Relaxed structures: amorphous Fe85B10C5

A learned potential made each cell by melting and quenching, and DFT then relaxed it at 0 K.

A cell of the glass, with its volume free (10 B, 5 C and 85 Fe atoms), relaxed in r2SCAN:
100
Lattice="10.3252 0 0 0 10.3252 0 0 0 10.3252" pbc="T T T"
Fe 6.352 1.156 0.041
Fe 8.383 3.818 0.101
Fe 9.077 9.964 0.143
Fe 1.447 10.166 0.086
Fe 0.282 1.939 0.176
Fe 5.224 7.752 0.165
Fe 2.667 7.997 0.342
Fe 4.269 3.519 0.478
C 2.672 4.696 0.77
Fe 1.345 6.133 0.754
B 5.57 9.788 0.844
Fe 0.237 4.092 1.162
Fe 8.898 6.244 1.197
Fe 4.242 1.035 1.511
Fe 3.931 6.19 1.476
Fe 0.274 8.317 1.536
Fe 8.452 1.514 1.639
Fe 6.365 2.959 1.56
B 7.233 4.968 1.591
Fe 7.358 9.014 1.578
Fe 2.191 2.302 1.77
Fe 6.394 6.862 1.985
C 9.203 9.512 2.185
Fe 2.398 9.737 2.182
Fe 0.23 0.632 2.273
Fe 4.531 8.715 2.29
Fe 8.6 3.778 2.601
Fe 5.363 4.762 2.738
Fe 2.589 4.613 2.761
Fe 6.341 0.67 2.883
Fe 2.064 7.189 2.858
Fe 0.06 5.63 3.105
Fe 0.462 2.988 3.336
Fe 8.889 7.756 3.338
Fe 4.381 2.541 3.36
Fe 7.68 5.72 3.549
Fe 4.263 6.679 3.832
Fe 6.309 8.404 3.903
Fe 0.518 9.209 3.875
Fe 8.473 10.111 3.853
Fe 2.153 0.992 4.005
B 2.457 3.04 4.201
Fe 4.497 0.096 4.268
Fe 8.489 2.044 4.333
Fe 6.709 3.664 4.447
B 10.284 0.922 4.454
Fe 2.705 8.685 4.506
Fe 4.111 4.319 5.048
Fe 9.321 4.314 5.027
Fe 1.624 4.813 5.042
Fe 0.551 7.041 5.027
B 7.907 8.406 5.062
Fe 6.014 6.018 5.383
Fe 5.707 1.832 5.474
Fe 0.708 2.611 5.625
Fe 8.502 6.519 5.588
Fe 6.901 10.104 5.664
Fe 4.696 8.309 5.797
Fe 9.57 9.081 5.917
B 3.183 10.105 5.893
Fe 1.188 0.293 6.041
Fe 3.284 2.034 6.012
C 7.512 4.729 5.952
Fe 3.132 6.466 6.007
Fe 9.158 1.096 6.463
C 1.282 6.339 6.661
Fe 5.869 3.801 6.841
Fe 1.814 8.407 6.777
Fe 6.897 7.914 6.922
Fe 4.906 10.284 7.078
Fe 8.567 3.4 7.241
Fe 0.354 4.718 7.244
Fe 3.05 4.019 7.512
Fe 4.925 5.922 7.522
Fe 9.75 7.204 7.483
Fe 6.895 1.338 7.62
Fe 7.535 5.66 7.823
Fe 2.7 0.212 7.891
Fe 0.975 2.222 7.919
Fe 8.477 9.423 8.031
Fe 4.029 8.06 8.229
Fe 4.604 2.03 8.324
Fe 0.34 10.155 8.271
Fe 1.798 6.569 8.508
B 4.8 4.156 8.728
B 6.043 7.151 8.725
B 2.057 8.808 8.853
Fe 8.846 1.751 9.014
B 10.017 3.519 9.02
Fe 6.203 9.372 9.022
Fe 6.597 3.276 9.101
C 7.621 0.316 9.19
Fe 9.79 5.576 9.376
Fe 1.681 4.044 9.531
Fe 3.665 5.685 9.544
Fe 7.927 7.471 9.595
Fe 0.125 8.019 9.574
Fe 2.707 1.831 9.715
Fe 3.955 9.951 9.853
Fe 6.128 5.376 10.185

A cell of the glass, with its volume free (10 B, 5 C and 85 Fe atoms), relaxed in r2SCAN:
100
Lattice="10.3162 0 0 0 10.3162 0 0 0 10.3162" pbc="T T T"
Fe 0.823 0.937 0.105
Fe 8.796 4.566 0.186
Fe 9.453 7.173 0.409
Fe 4.329 3.825 0.453
Fe 6.217 7.485 0.57
Fe 2.632 9.61 0.584
Fe 6.745 9.956 0.553
B 7.392 3.157 0.817
Fe 2.087 7.144 1.127
C 4.548 2.123 1.151
Fe 0.127 3.101 1.168
Fe 2.525 2.211 1.626
Fe 4.246 6.013 1.644
Fe 6.334 4.731 1.682
Fe 0.365 9.044 1.69
Fe 4.5 0.396 1.847
Fe 2.225 4.687 1.773
Fe 4.318 8.377 1.811
Fe 8.855 0.779 1.946
Fe 8.269 8.624 2.039
Fe 6.509 1.843 2.123
Fe 10.31 5.476 2.085
Fe 8.076 6.186 2.226
Fe 0.8 1.05 2.737
Fe 8.445 3.507 2.733
Fe 4.371 3.185 2.866
B 9.643 7.387 2.928
Fe 6.439 9.572 2.994
Fe 5.97 7.168 3.122
Fe 2.331 9.17 3.093
B 5.117 5.197 3.361
Fe 1.25 7.003 3.546
Fe 0.545 3.659 3.628
Fe 3.083 1.231 3.691
Fe 10.015 9.385 4.04
Fe 7.765 0.941 4.2
Fe 5.296 0.979 4.224
Fe 6.269 3.158 4.198
Fe 2.813 4.342 4.243
Fe 3.592 6.726 4.219
Fe 7.077 5.347 4.294
Fe 4.377 9.011 4.291
Fe 9.502 5.665 4.442
Fe 8 7.78 4.431
B 1.561 0.14 4.548
Fe 9.874 1.609 4.798
B 4.942 4.725 4.997
Fe 1.764 2.169 5.316
Fe 8.351 3.547 5.262
Fe 1.977 8.545 5.575
Fe 4.155 2.795 5.726
Fe 1.391 5.815 5.714
Fe 5.748 6.79 5.698
Fe 6.342 9.31 5.679
Fe 10.031 7.676 6.007
Fe 3.632 0.257 6.093
C 2.928 6.991 6.115
Fe 6.453 1.409 6.212
Fe 8.66 9.872 6.199
Fe 0.81 0.147 6.345
Fe 0.157 3.779 6.348
B 2.452 3.839 6.319
C 7.807 8.07 6.445
Fe 3.794 5.411 6.584
Fe 7.964 6.135 6.624
Fe 6.167 4.018 6.662
C 0.317 1.885 7.01
Fe 8.681 1.89 7.028
Fe 4.218 8.195 7
B 5.363 9.962 7.362
B 0.687 8.843 7.516
Fe 2.193 2.029 7.719
Fe 4.831 1.525 7.87
Fe 1.984 7.166 7.897
Fe 8.286 4.068 7.951
Fe 1.711 4.678 7.958
Fe 9.915 5.895 8.059
Fe 5.469 6.008 8.145
Fe 6.525 8.251 8.087
B 6.857 2.406 8.15
Fe 8.986 8.28 8.227
Fe 4.054 3.668 8.327
Fe 2.556 9.815 8.257
Fe 7.235 0.254 8.403
Fe 10.06 0.356 8.372
Fe 10.314 3.088 8.803
Fe 7.59 6.279 9.351
Fe 4.822 9.8 9.442
Fe 6.45 4.029 9.462
Fe 3.149 5.562 9.636
Fe 3.987 7.664 9.611
Fe 0.847 8.523 9.592
Fe 3.453 1.419 9.844
Fe 8.403 1.936 9.821
Fe 2.051 3.334 9.929
C 7.79 8.296 9.907
Fe 5.896 1.82 10.073
Fe 0.761 5.396 10.105
B 5.356 5.677 10.221
Fe 9.059 9.734 10.257

A cell of the glass, with its volume free (10 B, 5 C and 85 Fe atoms), relaxed in r2SCAN:
100
Lattice="10.3054 0 0 0 10.3054 0 0 0 10.3054" pbc="T T T"
Fe 5.27 4.25 0.1
Fe 3.403 5.907 0.3
Fe 6.102 8.834 0.395
Fe 8.715 9.664 0.63
Fe 4.152 0.125 0.854
Fe 7.305 2.633 0.903
Fe 2.145 8.127 0.937
Fe 0.891 2.764 1.32
B 8.084 6.259 1.281
Fe 5.919 6.529 1.344
C 4.142 8.479 1.401
Fe 0.962 10.222 1.433
Fe 9.319 1.484 1.488
Fe 2.952 3.893 1.553
Fe 4.95 2.288 1.659
Fe 9.351 4.55 1.745
Fe 9.854 7.403 1.683
Fe 1.299 5.671 1.838
Fe 6.774 0.431 1.996
B 4.576 4.997 1.995
Fe 7.584 8.15 2.331
Fe 6.502 4.285 2.421
Fe 3.52 6.897 2.421
Fe 2.643 1.587 2.66
Fe 2.985 9.411 2.808
Fe 5.336 8.737 2.972
Fe 9.329 9.729 3.034
B 8.368 1.303 3.28
Fe 7.884 5.929 3.32
Fe 1.203 7.932 3.394
C 1.161 9.987 3.472
Fe 1.291 3.668 3.562
Fe 0.291 1.483 3.717
Fe 4.259 3.512 3.706
Fe 5.175 5.971 3.75
Fe 6.589 2.274 3.845
Fe 8.647 3.458 3.758
Fe 4.625 0.944 4.028
Fe 0.014 5.638 4.043
Fe 2.518 5.624 4.199
Fe 7.155 9.997 4.247
C 4.083 9.454 4.337
Fe 9.034 7.656 4.544
Fe 6.541 7.595 4.765
Fe 3.697 7.664 4.842
Fe 6.326 4.489 5.043
Fe 2.413 10.079 5.122
Fe 0.033 9.513 5.189
Fe 8.67 1.226 5.325
Fe 2.582 2.488 5.342
C 6.258 1.047 5.36
Fe 10.135 3.38 5.689
Fe 8.393 5.427 5.663
Fe 1.221 7.362 5.723
Fe 4.054 4.709 5.818
Fe 5.203 9.55 5.955
Fe 5.021 2.348 6.188
Fe 0.744 1.185 6.338
B 10.253 5.792 6.263
B 2.957 6.416 6.345
Fe 8.104 9.139 6.275
Fe 7.63 3.144 6.382
Fe 1.689 4.671 6.48
B 7.482 7.165 6.465
Fe 5.25 6.643 6.635
C 9.513 0.067 6.801
Fe 6.664 0.776 7.268
Fe 3.223 8.317 7.33
Fe 2.856 0.821 7.442
Fe 9.248 7.294 7.53
Fe 0.827 9.226 7.502
Fe 5.548 4.261 7.74
Fe 9.135 1.81 7.759
Fe 3.31 3.286 7.784
Fe 9.592 4.508 7.861
Fe 7.47 5.676 7.879
Fe 6.471 8.364 7.947
Fe 1.062 2.755 8.03
Fe 1.131 6.478 7.979
Fe 3.458 5.694 8.247
Fe 8.608 9.722 8.577
Fe 4.72 10.085 8.565
Fe 7.256 2.891 8.777
Fe 4.883 2.156 9.213
Fe 5.668 6.414 9.214
B 2.218 7.71 9.168
Fe 2.325 9.825 9.419
Fe 0.293 0.819 9.553
B 3.397 3.875 9.74
Fe 1.423 4.467 9.684
Fe 4.122 8.072 9.725
Fe 0.139 8.381 9.707
Fe 6.631 0.613 9.764
B 8.542 1.32 9.806
Fe 9.513 3.19 9.908
Fe 9.689 5.868 9.943
Fe 7.939 7.515 9.918
Fe 2.636 1.859 10.089
Fe 7.52 4.876 10.166
B 1.298 6.564 10.156

A cell of the glass, with its volume free (10 B, 5 C and 85 Fe atoms), relaxed in r2SCAN:
100
Lattice="10.3169 0 0 0 10.3169 0 0 0 10.3169" pbc="T T T"
Fe 4.001 1.446 0.154
Fe 8.07 2.197 0.184
Fe 5.301 5.563 0.507
Fe 5.818 3.103 0.629
Fe 0.659 4.89 0.649
Fe 9.982 9.471 0.568
Fe 7.544 10.2 0.557
Fe 6.758 7.866 0.708
Fe 4.915 9.661 0.654
Fe 0.131 1.741 0.781
Fe 2.568 8.882 0.794
Fe 7.686 4.762 1.026
B 5.96 1.1 1.114
Fe 2.869 6.472 1.203
Fe 3.483 3.918 1.328
Fe 0.614 7.448 1.422
Fe 2.377 1.501 1.783
B 1.376 3.292 1.815
Fe 9.458 3.439 2.16
Fe 4.65 7.84 2.279
Fe 8.562 8.334 2.435
Fe 9.002 0.556 2.486
Fe 7.168 2.261 2.456
Fe 9.383 6.004 2.6
Fe 0.977 9.978 2.573
Fe 5.607 4.165 2.671
Fe 6.75 6.463 2.682
Fe 6.341 9.772 2.708
Fe 4.719 1.757 2.759
Fe 1.419 5.15 2.831
Fe 3.482 9.933 2.96
Fe 3.97 5.676 3.179
Fe 0.682 2.079 3.509
Fe 2.266 7.402 3.478
Fe 2.905 3.487 3.62
Fe 7.838 4.547 3.724
B 2.779 1.497 3.816
C 2.095 9.094 4.119
B 0.439 6.372 4.23
Fe 0.044 8.454 4.183
Fe 8.638 2.159 4.26
B 5.783 5.393 4.331
B 10.021 0.388 4.37
Fe 10.23 4.292 4.592
Fe 6.38 7.904 4.573
Fe 6.257 3.109 4.722
Fe 8.228 9.615 4.71
Fe 8.646 6.766 4.849
Fe 6.283 0.702 4.883
Fe 1.693 0.32 5
Fe 4.343 9.265 5.034
Fe 2.118 5.486 5.293
Fe 4.243 6.75 5.262
Fe 4.07 1.658 5.379
Fe 4.275 4.3 5.461
Fe 1.882 2.73 5.781
B 7.617 1.923 6.03
Fe 2.235 8.428 6.014
C 6.349 9.327 5.963
Fe 8.256 3.898 6.115
Fe 9.852 1.564 6.194
Fe 6.601 5.696 6.198
Fe 0.37 6.774 6.398
B 3.228 0 6.526
Fe 9.875 9.227 6.603
Fe 7.679 7.976 6.826
Fe 5.858 2.651 7.046
C 3.981 3.191 7.009
Fe 0.152 4.326 6.981
Fe 5.14 0.132 7.138
Fe 7.581 0.166 7.107
Fe 5.141 7.859 7.122
Fe 1.409 0.253 7.34
Fe 2.463 4.217 7.566
Fe 2.771 6.844 7.589
Fe 8.577 5.718 7.779
Fe 4.823 5.472 7.857
Fe 3.306 1.63 7.979
Fe 8.284 2.35 8.036
B 9.577 7.498 7.966
Fe 0.74 2.37 8.217
Fe 3.316 9.286 8.496
Fe 9.719 0.526 8.798
Fe 0.666 6.171 8.818
Fe 0.811 8.61 8.807
Fe 6.86 4.199 8.893
Fe 6.692 6.699 8.856
Fe 6.149 9.17 8.938
C 7.774 0.519 9.011
C 1.054 4.288 8.972
Fe 8.496 8.807 9.005
Fe 6.003 1.374 9.121
Fe 4.431 3.471 9.114
Fe 9.388 3.979 9.448
Fe 2.902 5.334 9.553
B 2.291 7.391 9.604
Fe 4.427 7.49 9.702
Fe 1.761 0.478 9.789
Fe 2.055 2.991 10.029
Fe 9.062 6.776 10.189
